Relaxed structures from a DFT study of one N2 molecule in borophosphosilicate glass with three B and two P to 14 Si (modelled as Si28B6P4O75)

They can include metastable forms, forms that only their symmetry keeps from distorting, and reference structures, such as a clean host or a free molecule. Many lattices were held, and may come from another functional. Learned potentials proposed many of the starting structures, and made any amorphous part.

A cell of the film with one added N2 (6 B, 2 N, 75 O, 4 P and 28 Si atoms), relaxed in r2SCAN+rVV10:
115
Lattice="11.586 -0.1033 0.2494 -0.1051 11.793 0.2544 0.2481 0.2535 11.7058" pbc="T T T"
O 0.036 9.553 0.23
O 8.445 1.303 0.344
Si 7.315 2.476 0.339
O 2.223 8.5 0.457
Si 1.821 6.915 0.673
O 0.238 6.784 0.897
O 5.948 1.841 0.953
O 1.818 10.873 1.15
O 7.793 3.724 1.221
O 9.576 8.1 1.178
Si 5.527 10.429 1.199
B 5.971 7.719 1.312
O 7.108 10.792 1.264
O 5.322 8.889 1.615
O 9.552 5.519 1.838
O 11.573 0.766 1.867
O 2.648 6.258 1.903
Si 10.392 6.867 1.859
Si 1.314 0.063 2.052
O 2.494 1.113 2.296
Si 5.526 1.14 2.342
O 10.024 2.881 2.257
Si 8.953 4.093 2.283
O 6.096 6.804 2.317
O 4.835 11.442 2.263
Si 10.426 1.423 2.806
O 9.216 0.327 2.886
N 2.528 9.018 3.037
O 4.448 2.039 3.137
B 3.135 1.724 3.312
O 6.77 1.091 3.353
O 10.726 7.298 3.419
Si 2.702 6.059 3.512
N 3.44 9.364 3.572
O 0.84 11.03 3.636
O 8.274 4.199 3.739
Si 5.67 6.987 3.887
Si 8.002 0.269 3.962
O 2.508 4.563 4.047
O 4.094 6.637 4.068
O 1.41 6.89 4.102
O 10.913 1.608 4.359
O 11.165 4.995 4.41
O 5.921 8.475 4.418
O 2.532 2.046 4.489
P 11.467 6.417 4.493
O 7.45 10.56 4.583
O 6.596 6.007 4.744
B 1.177 10.601 4.882
Si 7.562 4.766 5.06
Si 2.799 3.475 5.209
O 8.516 1.03 5.299
Si 6.301 9.72 5.351
O 0.268 9.78 5.489
O 2.363 10.947 5.457
O 5.025 10.694 5.607
Si 9.992 1.556 5.689
O 6.696 3.581 5.717
O 4.321 3.723 5.688
O 11.104 7.123 5.822
O 8.688 5.232 6.143
B 5.484 3.159 6.153
Si 0.187 8.46 6.402
Si 3.636 10.768 6.442
O 9.943 2.948 6.459
O 1.788 3.493 6.481
O 10.64 0.457 6.715
O 6.86 9.135 6.751
O 1.655 8.048 6.892
O 5.471 2.15 7.06
O 3.742 0.224 7.184
Si 9.42 4.261 7.214
O 3.548 9.41 7.307
B 2.674 8.465 7.711
O 0.947 1.272 7.823
Si 1.705 2.723 7.907
O 10.74 4.941 7.911
O 10.753 8.559 7.861
Si 4.393 1.433 8.023
P 11.067 0.632 8.218
Si 7.174 9.438 8.298
O 8.351 3.918 8.357
O 8.664 10.073 8.426
O 3.179 2.415 8.462
O 5.805 4.54 8.808
O 6.053 10.46 8.849
O 0.826 3.629 8.922
O 3.541 5.303 8.893
O 0.978 6.061 8.881
O 2.868 7.859 8.909
Si 10.141 9.629 8.877
O 11.139 10.932 8.914
O 10.186 1.424 9.064
B 4.864 5.432 9.236
O 7.153 8.095 9.182
O 5.179 0.962 9.341
P 11.506 4.806 9.277
Si 7.305 4.349 9.477
Si 2.468 6.398 9.45
O 5.205 6.511 10.025
Si 5.942 11.499 10.083
O 7.685 5.761 10.194
Si 6.719 7.051 10.325
O 10.14 8.916 10.325
O 2.175 10.551 10.379
O 10.688 4.848 10.475
O 7.471 11.849 10.502
O 7.192 3.182 10.56
O 2.465 6.363 11.054
O 5.224 10.875 11.398
P 1.79 10.103 11.704
O 6.731 7.751 11.772
Si 10.316 9.479 11.823
O 9.645 10.933 11.874
Si 8.305 11.817 11.892

A cell of the film with one added N2 (6 B, 2 N, 75 O, 4 P and 28 Si atoms), relaxed in r2SCAN+rVV10:
115
Lattice="11.586 -0.1033 0.2494 -0.1051 11.793 0.2544 0.2481 0.2535 11.7058" pbc="T T T"
O 0.01 9.572 0.248
O 8.567 1.044 0.374
Si 7.487 2.266 0.406
O 0.461 6.541 0.704
Si 2.019 6.954 0.694
O 9.732 7.747 0.838
O 2.177 8.595 0.804
O 1.827 11.067 0.753
O 6.098 1.649 0.994
Si 5.442 10.338 1.27
O 7.038 10.658 1.314
O 7.939 3.466 1.365
B 6.024 7.699 1.379
Si 10.597 6.629 1.629
O 5.233 8.789 1.674
O 9.733 5.314 1.773
O 2.845 6.301 1.924
O 11.498 0.541 1.969
Si 1.276 11.786 2.118
O 2.405 1.177 2.164
O 4.778 11.367 2.337
Si 5.509 1.06 2.378
Si 9.084 3.98 2.374
O 6.29 6.838 2.401
O 10.205 2.821 2.45
Si 10.47 1.316 2.944
O 9.103 0.439 3.009
O 4.4 2.063 2.974
B 3.07 1.824 3.148
O 10.953 7.206 3.133
N 8.869 9.05 3.162
O 1.238 10.664 3.267
N 9.786 9.62 3.425
O 6.613 1.006 3.548
Si 2.885 6.271 3.548
O 8.386 4.272 3.801
O 1.574 7.148 4.031
Si 5.851 7.106 3.954
P 0.059 6.667 4.127
O 4.24 6.932 4.102
Si 7.967 0.412 4.16
O 2.713 4.816 4.171
O 2.461 2.263 4.279
O 6.204 8.592 4.446
O 10.992 1.426 4.497
O 11.443 5.127 4.5
B 1.573 10.555 4.579
O 6.678 6.057 4.838
O 7.652 10.717 4.983
O 2.762 11.057 5.017
Si 7.667 4.82 5.135
Si 2.895 3.557 5.156
O 8.504 1.359 5.363
O 0.693 9.952 5.422
O 11.117 7.436 5.545
Si 6.507 9.728 5.535
O 4.438 3.585 5.62
Si 10.036 1.647 5.791
O 6.801 3.642 5.811
O 5.213 10.652 5.773
B 5.6 3.129 6.18
O 8.81 5.287 6.203
Si 0.219 8.67 6.248
Si 3.711 10.819 6.314
O 10.178 3.07 6.507
O 1.919 3.542 6.452
O 10.466 0.522 6.892
O 6.996 9.016 6.902
O 3.728 0.3 7.023
O 1.448 8.015 7.046
O 5.587 2.143 7.122
O 3.305 9.497 7.106
Si 9.597 4.364 7.28
O 10.62 8.971 7.482
B 2.63 8.44 7.595
O 0.944 1.361 7.742
Si 1.782 2.768 7.866
Si 4.427 1.403 7.973
O 10.902 5.102 7.967
P 11.076 0.76 8.321
O 3.234 2.394 8.44
O 8.552 3.985 8.438
Si 7.264 9.354 8.454
O 3.186 7.723 8.599
O 8.653 10.179 8.627
Si 10.198 9.76 8.8
O 0.945 3.687 8.899
O 5.989 4.422 8.965
O 3.72 5.199 9.017
O 1.182 6.097 9.046
O 6.011 10.216 9.001
O 11.156 11.07 9.039
O 10.314 1.601 9.23
O 5.11 0.782 9.284
P 11.669 4.881 9.333
B 5.051 5.345 9.322
O 7.441 8.001 9.306
Si 2.729 6.431 9.435
Si 7.504 4.275 9.608
O 5.398 6.486 10.009
O 10.448 8.82 10.091
Si 5.851 11.358 10.14
O 2.161 10.036 10.256
O 7.816 5.664 10.409
Si 6.888 6.987 10.427
O 10.83 4.878 10.518
O 7.447 3.05 10.633
O 7.358 11.777 10.566
O 2.858 6.683 11.017
O 5.114 10.814 11.479
Si 10.394 9.27 11.638
P 1.779 10.015 11.658
O 9.475 10.576 11.744
O 6.785 7.757 11.836
Si 8.253 11.602 11.905

A cell of the film with one added N2 (6 B, 2 N, 75 O, 4 P and 28 Si atoms), relaxed in r2SCAN+rVV10:
115
Lattice="11.5217 0.0742 -0.0318 0.0749 11.6752 -0.374 -0.0308 -0.3733 11.58" pbc="T T T"
O 2.001 3.347 0.22
Si 8.492 8.113 0.231
O 4.171 7.695 0.299
O 3.774 10.418 0.314
O 6.328 11.053 0.276
Si 7.171 0.695 0.386
Si 3.585 3.645 0.375
O 1.843 6.603 0.357
Si 0.306 0.727 0.466
O 3.896 5.231 0.544
O 9.189 9.539 0.456
O 11.161 11.277 0.831
P 3.332 6.652 0.856
O 8.632 0.439 1.016
O 9.468 5.113 1.081
O 6.48 1.949 1.164
Si 5.044 10.765 1.225
Si 9.621 10.9 1.183
B 1.149 3.176 1.286
O 0.406 2.042 1.403
O 4.091 2.959 1.741
O 8.267 7.406 1.676
Si 5.263 1.98 2.237
O 1.103 4.131 2.257
Si 8.812 5.991 2.271
O 4.67 0.488 2.398
O 3.134 6.704 2.42
O 5.423 9.674 2.366
O 9.478 10.751 2.783
O 7.528 5.23 2.903
N 8.852 2.396 3.161
N 9.814 2.943 3.268
O 9.993 6.26 3.332
O 5.275 5.574 3.424
O 5.736 2.533 3.692
Si 3.755 5.948 3.732
B 6.583 5.874 3.662
B 5.28 9.778 3.726
Si 1.441 4.003 3.835
O 2.908 4.635 4.084
Si 10.306 11.06 4.133
O 11.396 0.447 4.151
O 1.548 2.44 4.21
O 4.153 10.367 4.232
O 6.968 6.827 4.543
O 6.243 9.328 4.571
O 0.357 4.822 4.699
O 10.972 9.701 4.722
Si 10.541 5.802 4.775
Si 0.955 1.198 5.043
O 3.572 6.978 5.008
O 6.91 0.961 5.182
P 5.756 2.035 5.174
O 4.445 1.211 5.316
Si 7.145 8.219 5.309
O 8.695 8.629 5.253
Si 3.735 11.499 5.291
O 2.107 0.174 5.493
O 9.369 4.958 5.486
O 9.258 -0.012 5.647
O 10.903 7.159 5.585
Si 10.243 8.627 5.694
Si 8.183 1.027 6.24
O 5.926 3.078 6.17
O 0.207 1.801 6.338
O 8.783 2.513 6.253
P 4.107 6.609 6.45
O 5.271 5.733 6.456
Si 9.175 3.989 6.767
O 4.028 11.029 6.797
O 6.79 8.165 6.894
O 4.398 7.999 7.105
O 2.872 6.017 7.214
O 10.406 9.099 7.226
O 1.745 3.665 7.383
Si 0.358 2.878 7.517
O 10.641 3.965 7.495
O 7.627 0.492 7.64
O 8.095 4.673 7.728
B 5.701 8.011 7.689
Si 2.735 4.675 8.153
Si 4.625 11.425 8.242
O 4.117 3.939 8.428
O 10.891 -0.159 8.513
Si 10.259 10.062 8.487
O 6.042 10.662 8.467
O 4.799 1.349 8.592
Si 7.491 11.387 8.655
O 0.409 1.991 8.914
O 8.712 10.324 8.883
O 9.411 1.845 8.965
O 5.765 7.872 9.022
Si 4.974 2.824 9.217
Si 7.528 4.527 9.227
P 10.68 1.204 9.271
O 6.502 3.291 9.331
O 3.598 10.964 9.39
O 2.093 5.124 9.559
O 6.787 5.874 9.711
O 11.124 9.467 9.704
O 0.532 7.24 9.854
B 6.564 7.205 9.905
B 0.694 8.588 9.95
O 8.809 4.298 10.192
O 1.916 9.098 10.256
O 7.263 0.598 10.383
Si 1.055 5.876 10.524
O 4.353 2.695 10.712
Si 2.784 10.401 10.658
O 10.846 0.869 10.765
O 11.329 4.97 10.796
O 9.462 6.769 10.975
O 7.106 7.899 10.951
Si 9.755 5.176 11.133
O 1.714 -0.09 11.519

A cell of the film with one added N2 (6 B, 2 N, 75 O, 4 P and 28 Si atoms), relaxed in r2SCAN+rVV10:
115
Lattice="11.5217 0.0742 -0.0318 0.0749 11.6752 -0.374 -0.0308 -0.3733 11.58" pbc="T T T"
O 6.05 11.195 0.044
Si 7.068 0.718 0.334
O 2.046 3.369 0.266
Si 8.529 8.041 0.295
O 3.517 10.534 0.306
Si 0.117 0.849 0.444
Si 3.61 3.759 0.45
O 1.795 6.656 0.499
O 9.216 9.471 0.537
O 3.867 5.364 0.578
O 11.027 11.392 0.846
O 4.034 7.84 0.984
O 8.418 0.315 1.114
O 6.448 2.001 1.132
O 9.37 4.994 1.14
Si 4.854 10.911 1.102
P 3.216 6.662 1.166
Si 9.537 10.876 1.244
O 0.261 2.192 1.331
B 1.157 3.218 1.303
O 8.276 7.34 1.74
O 4.133 3.15 1.842
Si 5.252 2.066 2.227
O 5.37 9.855 2.191
O 4.531 0.623 2.311
O 1.227 4.099 2.34
Si 8.806 5.919 2.344
O 2.895 6.395 2.68
O 9.471 10.712 2.844
O 7.524 5.226 3.048
O 10.058 6.145 3.336
O 5.225 5.417 3.47
B 5.542 9.895 3.535
O 5.8 2.515 3.686
B 6.496 5.872 3.678
Si 1.496 3.868 3.918
Si 3.737 5.774 3.936
O 6.76 9.536 4.028
O 11.348 0.426 4.237
O 1.581 2.284 4.16
Si 10.306 10.989 4.193
O 2.928 4.462 4.381
O 6.691 6.981 4.431
O 4.523 10.264 4.371
O 0.339 4.621 4.742
O 11.056 9.647 4.723
Si 10.599 5.704 4.79
Si 1.064 1.038 5.028
O 8.873 8.328 5.014
Si 7.277 8.36 4.987
O 6.952 0.892 5.097
O 2.225 -0.058 5.227
P 5.811 1.979 5.15
O 3.69 6.854 5.175
Si 3.848 11.422 5.244
O 4.48 1.179 5.276
O 9.311 11.493 5.374
O 9.388 4.933 5.518
O 11.073 7.061 5.561
Si 10.346 8.506 5.63
O 8.859 2.402 6.11
Si 8.176 0.949 6.216
O 6.004 2.979 6.185
O 0.545 1.606 6.443
O 6.804 8.634 6.5
O 5.433 5.629 6.591
P 4.287 6.528 6.603
Si 9.25 3.849 6.716
O 3.964 11.09 6.811
O 4.651 7.923 7.211
O 10.325 9.023 7.159
O 10.74 3.796 7.38
O 3.023 6.027 7.4
O 1.823 3.646 7.515
B 6.036 8.124 7.482
O 7.468 0.508 7.588
Si 0.489 2.762 7.552
O 8.191 4.473 7.734
O 10.993 11.39 8.219
Si 2.78 4.676 8.303
Si 10.153 9.974 8.434
O 5.933 10.693 8.538
O 4.18 3.977 8.57
Si 7.406 11.4 8.615
Si 4.447 -0.214 8.652
O 4.73 1.377 8.695
O 9.41 1.738 8.718
O 6.569 7.885 8.683
O 8.612 10.313 8.753
O 0.398 1.906 8.973
P 10.633 1.13 9.224
Si 7.635 4.4 9.233
Si 5.008 2.83 9.326
O 6.56 3.216 9.391
O 3.417 11.024 9.361
O 2.065 5.08 9.687
O 6.942 5.788 9.692
O 10.854 9.258 9.688
B 6.901 7.145 9.766
N 4.083 7.059 9.909
N 4.106 8.168 9.867
O 0.527 7.184 9.957
B 0.514 8.545 9.986
O 8.921 4.184 10.202
O 1.653 9.231 10.256
O 7.324 0.62 10.351
Si 2.558 10.515 10.621
Si 1.05 5.844 10.667
O 10.6 0.915 10.755
O 4.425 2.768 10.839
O 7.192 7.816 10.933
O 11.363 4.901 10.98
O 9.499 6.67 11.069
Si 9.769 5.073 11.226
O 1.51 0.054 11.437

A cell of the film with one added N2 (6 B, 2 N, 75 O, 4 P and 28 Si atoms), relaxed in r2SCAN+rVV10:
115
Lattice="11.5217 0.0742 -0.0318 0.0749 11.6752 -0.374 -0.0308 -0.3733 11.58" pbc="T T T"
O 1.734 0.276 0.006
O 1.894 3.253 0.16
O 4.077 7.631 0.227
Si 8.442 8.138 0.223
Si 3.464 3.609 0.344
O 3.765 10.361 0.274
O 6.311 11.021 0.253
Si 7.138 0.678 0.368
N 6.535 4.57 0.445
O 1.706 6.678 0.384
O 9.107 9.582 0.422
Si 0.267 0.71 0.468
O 3.65 5.191 0.611
N 6.307 5.652 0.56
O 11.116 11.254 0.814
P 3.205 6.66 0.858
O 8.596 0.473 1.028
O 9.414 5.148 1.059
O 6.409 1.896 1.152
Si 5.024 10.722 1.197
Si 9.571 10.916 1.176
B 1.065 3.137 1.254
O 0.303 2.024 1.416
O 3.995 2.887 1.681
O 8.274 7.457 1.691
Si 5.18 1.935 2.197
O 1.075 4.114 2.206
Si 8.835 6.044 2.283
O 4.612 0.436 2.377
O 3.087 6.767 2.428
O 5.409 9.65 2.353
O 9.438 10.748 2.774
O 7.593 5.317 3.028
O 10.074 6.304 3.281
O 5.274 5.587 3.369
O 5.657 2.526 3.636
B 6.562 5.939 3.683
Si 3.752 5.965 3.697
B 5.333 9.819 3.715
Si 1.455 3.994 3.777
O 2.921 4.629 4.004
O 11.323 0.492 4.144
Si 10.269 11.065 4.12
O 1.547 2.432 4.155
O 4.2 10.358 4.258
O 6.372 9.478 4.525
O 6.807 6.934 4.561
O 0.381 4.81 4.655
Si 10.59 5.825 4.731
O 10.972 9.716 4.693
Si 0.946 1.197 4.997
O 3.574 6.964 4.993
O 6.898 0.996 5.112
P 5.73 2.056 5.124
O 8.731 8.555 5.242
O 4.432 1.22 5.321
Si 7.152 8.302 5.3
Si 3.716 11.505 5.269
O 2.094 0.14 5.371
O 9.401 4.979 5.412
O 9.204 -0.058 5.648
O 10.97 7.167 5.56
Si 10.279 8.623 5.671
O 8.822 2.506 6.135
O 5.92 3.119 6.093
Si 8.16 1.046 6.185
O 0.278 1.8 6.332
O 5.257 5.77 6.513
P 4.097 6.647 6.451
Si 9.192 3.983 6.67
O 3.927 11.09 6.806
O 6.766 8.29 6.878
O 4.378 8.064 7.055
O 2.843 6.091 7.219
O 10.425 9.112 7.199
O 1.724 3.731 7.395
O 10.634 3.957 7.433
Si 0.368 2.893 7.498
O 7.584 0.593 7.608
O 8.093 4.638 7.62
B 5.67 8.117 7.66
Si 2.698 4.755 8.164
O 4.083 4.02 8.416
Si 10.232 10.099 8.436
O 6.001 10.737 8.405
O 10.868 -0.124 8.459
Si 4.5 -0.178 8.601
O 4.758 1.42 8.566
O 8.675 10.366 8.786
O 0.396 2.016 8.9
Si 7.384 -0.231 8.978
O 9.397 1.872 8.973
O 5.727 8.001 8.999
Si 7.515 4.585 9.114
Si 4.934 2.896 9.19
P 10.669 1.223 9.251
O 6.46 3.376 9.277
O 3.582 11.045 9.411
O 6.821 5.993 9.473
O 2.061 5.197 9.577
O 11.074 9.521 9.679
O 0.473 7.292 9.827
B 6.55 7.28 9.82
B 0.646 8.64 9.911
O 8.763 4.372 10.128
O 1.878 9.148 10.186
O 7.241 0.601 10.368
Si 0.986 5.935 10.517
Si 2.763 10.418 10.649
O 10.855 0.844 10.731
O 4.295 2.768 10.678
O 11.274 5.003 10.757
O 7.055 7.886 10.939
O 9.426 6.81 10.969
Si 9.703 5.214 11.107

A cell of the film (6 B, 75 O, 4 P and 28 Si atoms), relaxed in r2SCAN+rVV10:
113
Lattice="11.5217 0.0742 -0.0318 0.0749 11.6752 -0.374 -0.0308 -0.3733 11.58" pbc="T T T"
O 1.955 0.213 0.193
O 2.005 3.251 0.227
O 4.17 7.582 0.223
Si 8.461 8.167 0.164
Si 3.576 3.595 0.435
O 1.79 6.619 0.435
O 9.21 9.562 0.414
O 3.899 10.247 0.378
O 6.439 10.999 0.431
Si 0.435 0.626 0.474
Si 7.223 0.664 0.468
O 3.793 5.175 0.709
O 11.221 11.207 0.819
O 9.267 5.11 0.921
P 3.296 6.636 0.889
O 8.722 0.48 1.035
O 6.508 1.907 1.241
B 1.093 3.112 1.246
Si 9.67 10.897 1.175
O 0.338 1.988 1.346
Si 5.107 10.692 1.318
O 8.195 7.444 1.59
O 4.103 2.889 1.784
Si 8.702 6.004 2.149
O 0.996 4.086 2.197
Si 5.273 1.916 2.295
O 4.668 0.43 2.431
O 3.14 6.814 2.448
O 5.427 9.64 2.511
O 7.427 5.289 2.843
O 9.478 10.734 2.769
O 9.948 6.245 3.149
O 5.184 5.512 3.468
B 6.483 5.899 3.63
Si 3.678 5.967 3.741
O 5.774 2.414 3.763
Si 1.334 3.991 3.776
B 5.211 9.811 3.856
O 2.766 4.684 4.027
Si 10.244 11.085 4.145
O 11.326 0.481 4.178
O 1.5 2.442 4.188
O 4.067 10.425 4.293
O 6.83 6.894 4.481
O 0.185 4.753 4.613
Si 10.421 5.812 4.624
O 6.134 9.395 4.761
O 10.891 9.731 4.761
O 3.494 6.963 5.037
Si 0.881 1.242 5.069
P 5.67 2.029 5.279
O 9.157 5.047 5.282
Si 7.057 8.217 5.349
O 8.61 8.613 5.261
O 4.327 1.261 5.399
O 10.821 7.146 5.449
O 6.768 0.908 5.472
O 9.163 0.025 5.627
O 2.006 0.213 5.573
Si 10.167 8.606 5.672
Si 3.558 -0.144 5.755
O 8.704 2.596 6.172
O 5.834 3.146 6.19
Si 8.175 1.087 6.318
O 0.102 1.915 6.308
O 5.185 5.725 6.503
P 4.019 6.596 6.479
Si 8.988 4.13 6.596
O 6.728 8.074 6.934
O 3.955 11.048 6.877
O 4.314 7.996 7.112
O 2.778 6.004 7.236
O 10.342 8.995 7.226
O 10.454 4.176 7.312
Si 0.093 3.011 7.478
O 1.519 3.732 7.538
O 7.908 4.787 7.575
B 5.611 8.005 7.702
O 7.966 0.748 7.879
Si 2.619 4.686 8.214
O 10.781 -0.161 8.312
O 6.152 10.764 8.264
O 3.981 3.894 8.423
Si 10.264 10.049 8.425
Si 4.589 -0.22 8.642
O 4.828 1.377 8.625
Si 7.57 11.418 8.687
O 11.231 2.246 8.801
O 1.617 0.51 8.938
O 8.732 10.291 8.89
O 5.649 7.943 9.043
Si 7.45 4.636 9.114
P 0.193 0.727 9.167
Si 4.923 2.863 9.226
O 6.439 3.397 9.281
O 2.1 5.193 9.65
O 11.234 9.556 9.608
O 3.9 10.915 9.571
O 6.77 5.975 9.689
O 0.543 7.313 9.917
B 6.502 7.3 9.892
B 0.77 8.657 9.928
O 8.818 4.353 9.957
O 2 9.147 10.23
O 7.28 0.548 10.454
O 11.183 0.643 10.594
Si 1.026 5.935 10.581
Si 2.94 10.363 10.737
O 4.382 2.754 10.752
O 11.279 5.033 10.788
O 9.388 6.804 10.879
O 7.07 8.013 10.905
Si 9.68 5.209 11.012

A cell of the film with one added N2 (6 B, 2 N, 75 O, 4 P and 28 Si atoms), relaxed in r2SCAN+rVV10:
115
Lattice="11.4951 -0.2187 0.25 -0.2227 11.9696 -0.2084 0.2532 -0.2089 11.893" pbc="T T T"
B 1.715 1.523 0.147
O 1.962 2.858 0.336
O 4.785 7.095 0.281
O 3.915 4.626 0.638
O 6.53 5.217 0.572
O 11.268 10.097 0.847
O 5.247 9.602 0.935
Si 5.057 5.704 1.048
O 1.052 0.784 1.089
O 4.555 1.394 1.121
O 8.613 3.638 1.149
Si 2.719 3.809 1.393
Si 0.612 11.318 1.574
N 9.578 6.524 1.831
O 2.021 10.683 2.041
O 1.721 4.825 2.124
B 4.428 2.036 2.342
N 10.288 7.261 2.264
O 6.364 11.598 2.301
Si 5.674 10.149 2.387
O 7.884 1.73 2.527
O 3.428 2.912 2.554
P 8.496 3.167 2.616
O 5.039 5.919 2.639
O 10.016 2.837 2.912
O 6.753 9.169 3.117
O 11.169 11.224 3.125
Si 6.692 0.981 3.342
O 5.331 1.829 3.331
O 4.352 10.357 3.264
O 7.802 4.047 3.54
Si 2.784 10.634 3.477
O 8.63 10.57 3.54
Si 1.486 5.41 3.604
O 1.946 6.958 3.617
B 7.971 9.369 3.723
O 0.577 2.394 3.929
Si 9.94 11.319 4.127
O 11.402 5.156 4.154
Si 5.159 6.319 4.196
P 10.633 2.288 4.285
O 2.769 0.111 4.383
O 2.242 9.416 4.391
O 4.307 7.684 4.466
O 8.532 8.399 4.5
O 9.841 0.96 4.551
O 6.674 6.565 4.615
Si 2.712 7.902 4.677
O 2.265 4.623 4.781
O 7.081 0.811 4.918
O 4.575 5.139 5.125
O 9.155 5.882 5.155
O 10.04 3.287 5.343
Si 8.05 7.036 5.258
Si 10.399 4.917 5.379
B 3.424 4.525 5.507
O 10.268 10.685 5.57
B 2.744 0.395 5.722
O 2.19 1.533 6.222
O 2.328 7.463 6.181
P 6.3 0.835 6.285
O 5.085 1.627 6.313
O 5.834 11.275 6.328
O 2.961 11.374 6.362
O 3.412 3.855 6.69
O 11.072 5.227 6.801
O 7.881 7.387 6.823
O 8.054 10.17 7.033
Si 9.583 10.721 7.03
O 7.384 1.263 7.322
Si 2.404 2.736 7.276
Si 6.497 10.321 7.468
O 0.96 3.426 7.575
O 5.604 8.995 7.596
O 9.805 0.315 7.699
B 2.593 11.37 7.667
Si 2.163 7.364 7.78
Si 0.375 4.899 7.855
O 10.444 9.781 8.008
O 1.282 11.13 7.975
O 1.562 5.932 8.198
O 1.118 8.511 8.221
Si 8.699 1.327 8.299
Si 7.749 6.83 8.322
O 9.151 2.853 8.375
O 8.398 5.364 8.374
O 3.6 7.549 8.492
Si 0.387 9.906 8.478
O 2.947 2.21 8.71
O 3.481 11.676 8.655
O 6.178 6.755 8.755
Si 5.11 7.987 8.786
O 6.411 11.035 8.898
Si 9.217 4.248 9.195
O 10.78 4.639 9.314
O 8.523 7.869 9.313
Si 3.453 1.069 9.719
O 8.372 0.818 9.806
O 0.115 10.088 10.073
Si 7.35 11.475 10.125
O 5.217 8.682 10.258
O 4.848 1.496 10.396
O 8.338 10.26 10.514
O 8.518 4.13 10.633
Si 8.546 8.662 10.722
O 2.36 0.723 10.874
O 0.911 8.003 11.34
O 9.961 8.455 11.492
P 11.474 8.894 11.543
O 6.636 -0.071 11.569
Si 5.75 1.279 11.706
O 7.382 8.051 11.656
Si 5.764 8.246 11.727
O 6.756 2.518 11.815
Si 7.696 3.798 11.954

A cell of the film with one added N2 (6 B, 2 N, 75 O, 4 P and 28 Si atoms), relaxed in r2SCAN+rVV10:
115
Lattice="11.4951 -0.2187 0.25 -0.2227 11.9696 -0.2084 0.2532 -0.2089 11.893" pbc="T T T"
B 1.708 1.519 0.138
O 1.977 2.85 0.319
O 4.757 7.122 0.297
O 6.507 5.244 0.52
O 3.905 4.642 0.648
O 11.288 10.09 0.847
O 5.248 9.63 0.93
Si 5.047 5.723 1.044
O 1.048 0.789 1.089
O 4.576 1.399 1.136
O 8.574 3.692 1.162
Si 2.712 3.808 1.387
Si 0.62 11.319 1.571
O 2.034 10.691 2.032
O 1.7 4.813 2.113
O 6.369 11.602 2.326
B 4.417 2.034 2.356
Si 5.677 10.152 2.391
O 7.83 1.765 2.515
O 3.418 2.913 2.551
P 8.458 3.194 2.621
O 5.082 5.921 2.637
O 9.977 2.848 2.9
O 6.754 9.159 3.106
O 11.178 11.216 3.123
O 4.355 10.352 3.271
Si 6.672 0.992 3.359
O 5.293 1.811 3.366
Si 2.787 10.626 3.472
O 8.639 10.55 3.526
O 7.774 4.066 3.561
Si 1.461 5.405 3.588
O 1.937 6.949 3.6
B 7.98 9.348 3.701
O 0.558 2.39 3.879
O 11.375 5.168 4.135
Si 9.939 11.314 4.113
Si 5.157 6.311 4.201
P 10.615 2.286 4.257
O 2.763 0.097 4.387
O 2.235 9.405 4.375
O 9.826 0.954 4.519
O 4.298 7.675 4.451
O 8.548 8.364 4.456
O 6.654 6.567 4.679
Si 2.704 7.89 4.662
O 2.23 4.615 4.771
O 7.081 0.837 4.93
O 4.546 5.124 5.103
O 9.138 5.857 5.182
O 10.041 3.275 5.333
Si 8.057 7.034 5.266
Si 10.396 4.907 5.375
B 3.394 4.511 5.488
O 10.268 10.699 5.562
B 2.722 0.374 5.726
O 2.167 1.515 6.216
O 2.321 7.455 6.167
P 6.318 0.866 6.308
O 5.827 11.311 6.349
O 5.114 1.675 6.359
O 2.939 11.357 6.37
O 3.389 3.834 6.669
O 11.092 5.205 6.789
O 7.935 7.432 6.828
O 8.055 10.201 7.023
Si 9.593 10.729 7.027
O 7.427 1.26 7.327
Si 2.395 2.712 7.274
Si 6.503 10.351 7.476
O 0.959 3.405 7.598
O 5.601 9.031 7.593
O 9.839 0.316 7.719
B 2.579 11.34 7.677
Si 2.178 7.35 7.768
Si 0.388 4.889 7.853
O 10.447 9.757 7.98
O 1.272 11.105 7.999
O 1.587 5.913 8.182
O 1.13 8.49 8.224
Si 8.733 1.336 8.312
Si 7.799 6.872 8.326
O 9.18 2.864 8.379
O 8.424 5.393 8.375
O 3.625 7.537 8.462
Si 0.374 9.872 8.479
O 2.959 2.167 8.694
O 3.476 11.633 8.663
N 5.908 3.7 8.83
O 6.227 6.821 8.755
Si 5.12 8.014 8.778
O 6.44 11.043 8.919
N 5.046 4.285 9.219
Si 9.232 4.265 9.192
O 10.795 4.657 9.313
O 8.582 7.886 9.334
Si 3.444 1.029 9.72
O 8.405 0.827 9.82
O 0.06 10.032 10.069
Si 7.383 11.485 10.144
O 5.187 8.699 10.257
O 4.833 1.439 10.416
O 8.364 10.266 10.541
O 8.536 4.143 10.632
Si 8.555 8.665 10.752
O 2.334 0.707 10.864
O 0.898 7.976 11.354
O 6.673 -0.057 11.589
O 7.356 8.055 11.639
O 9.94 8.435 11.574
P 11.458 8.863 11.565
Si 5.759 1.275 11.715
Si 5.742 8.265 11.723
O 6.742 2.536 11.785
Si 7.68 3.818 11.933
